Relaxed crystal structures

Gd2O2(CN2) (P-3m1), relaxed in r2SCAN+rVV10:
{"group": "P-3m1", "cell": {"a": 3.763, "c": 8.211}, "sites": [["Gd", "2d", "1/3", "2/3", 0.3208], ["C", "1a", 0, 0, 0], ["O", "2d", "1/3", "2/3", 0.6028], ["N", "2c", 0, 0, 0.1495]]}

Na2PdC2 (P-3m1), relaxed in r2SCAN+rVV10:
{"group": "P-3m1", "cell": {"a": 4.403, "c": 5.242}, "sites": [["Pd", "1a", 0, 0, 0], ["Na", "2d", "1/3", "2/3", 0.2817], ["C", "2c", 0, 0, 0.3798]]}

NaC4 (P-3m1), relaxed in r2SCAN+rVV10:
{"group": "P-3m1", "cell": {"a": 4.926, "c": 7.839}, "sites": [["Na", "2d", "1/3", "2/3", 0.3423], ["C", "2d", "1/3", "2/3", -0.0004], ["C", "6i", 0.1665, 0.8335, 0]]}

MnBe2C2 (P-3m1), relaxed in r2SCAN+rVV10:
{"group": "P-3m1", "cell": {"a": 2.993, "c": 4.856}, "sites": [["Mn", "1a", 0, 0, 0], ["Be", "2d", "1/3", "2/3", 0.6344], ["C", "2d", "1/3", "2/3", 0.2521]]}

Mn2Be4C3 (P-3m1), relaxed in r2SCAN+rVV10:
{"group": "P-3m1", "cell": {"a": 3.011, "c": 9.517}, "sites": [["C", "1a", 0, 0, 0], ["Be", "2d", "1/3", "2/3", 0.0655], ["Be", "2c", 0, 0, 0.2008], ["C", "2d", "1/3", "2/3", 0.2605], ["Mn", "2d", "1/3", "2/3", 0.6198]]}

W2C (P-3m1), relaxed in r2SCAN+rVV10:
{"group": "P-3m1", "cell": {"a": 3.042, "c": 4.645}, "sites": [["W", "2d", "1/3", "2/3", 0.2545], ["C", "1a", 0, 0, 0]]}
